Relaxed crystal structures

FeAs3O9 (Cc), relaxed in r2SCAN+U:
{"group": "Cc", "cell": {"a": 13.671, "b": 6.713, "c": 9.796, "beta": 127.26}, "sites": [["Fe", "4a", 0, 0.2339, 0], ["As", "4a", 0.132, 0.105, 0.8184], ["As", "4a", 0.2386, 0.454, 0.724], ["As", "4a", 0.3665, 0.0793, 0.6778], ["O", "4a", 0.0164, 0.1055, 0.829], ["O", "4a", 0.1256, 0.0507, 0.1839], ["O", "4a", 0.1426, 0.345, 0.7632], ["O", "4a", 0.1506, 0.3857, 0.0702], ["O", "4a", 0.2601, 0.2688, 0.6186], ["O", "4a", 0.2785, 0.0911, 0.0129], ["O", "4a", 0.3644, 0.4708, 0.4084], ["O", "4a", 0.4031, 0.029, 0.3538], ["O", "4a", 0.4758, 0.1673, 0.6714]]}

LiFeSi3O8 (P-1), relaxed in r2SCAN+U:
{"group": "P-1", "cell": {"a": 6.989, "b": 7.558, "c": 7.625, "alpha": 117.7, "beta": 95.82, "gamma": 109.67}, "sites": [["Li", "2i", 0.1547, 0.2645, 0.2823], ["Fe", "2i", 0.3707, 0.5405, 0.7915], ["Si", "2i", 0.1952, 0.1417, 0.8513], ["Si", "2i", 0.2401, 0.834, 0.2069], ["Si", "2i", 0.2924, 0.7717, 0.5732], ["O", "2i", 0.0561, 0.9122, 0.1694], ["O", "2i", 0.1723, 0.8852, 0.7364], ["O", "2i", 0.1897, 0.7284, 0.3495], ["O", "2i", 0.2493, 0.66, 0.9906], ["O", "2i", 0.2645, 0.5402, 0.5504], ["O", "2i", 0.2941, 0.252, 0.7265], ["O", "2i", 0.3274, 0.2833, 0.0967], ["O", "2i", 0.4567, 0.063, 0.3346]]}

Li2FeAlO4 (C2221), relaxed in r2SCAN+U:
{"group": "C222_1", "cell": {"a": 7.42, "b": 7.51, "c": 6.317}, "sites": [["Li", "4a", 0.1836, 0, 0], ["Li", "4b", 0, 0.3142, 0.25], ["Fe", "4b", 0, 0.6746, 0.25], ["Al", "4a", 0.8266, 0, 0], ["O", "8c", 0.0217, 0.1817, 0.5092], ["O", "8c", 0.1915, 0.4916, 0.7712]]}

Sr2FeTaO6 (P21/c), relaxed in r2SCAN+U:
{"group": "P2_1/c", "cell": {"a": 5.634, "b": 5.613, "c": 9.724, "beta": 125.41}, "sites": [["Sr", "4e", 0.2473, 0.0087, 0.7497], ["Fe", "2a", 0, 0, 0], ["Ta", "2d", 0.5, 0, 0.5], ["O", "4e", 0.2141, 0.2343, 0.4748], ["O", "4e", 0.2408, 0.7386, 0.4746], ["O", "4e", 0.3012, 0.0034, 0.2525]]}

FeAsO4 (P21/c), relaxed in r2SCAN+U:
{"group": "P2_1/c", "cell": {"a": 5.04, "b": 8.133, "c": 7.991, "beta": 113.24}, "sites": [["Fe", "4e", 0.0895, 0.0398, 0.3252], ["As", "4e", 0.3491, 0.7022, 0.5744], ["O", "4e", 0.1339, 0.6256, 0.0242], ["O", "4e", 0.2353, 0.5781, 0.3923], ["O", "4e", 0.308, 0.2365, 0.3673], ["O", "4e", 0.3268, 0.6038, 0.7524]]}
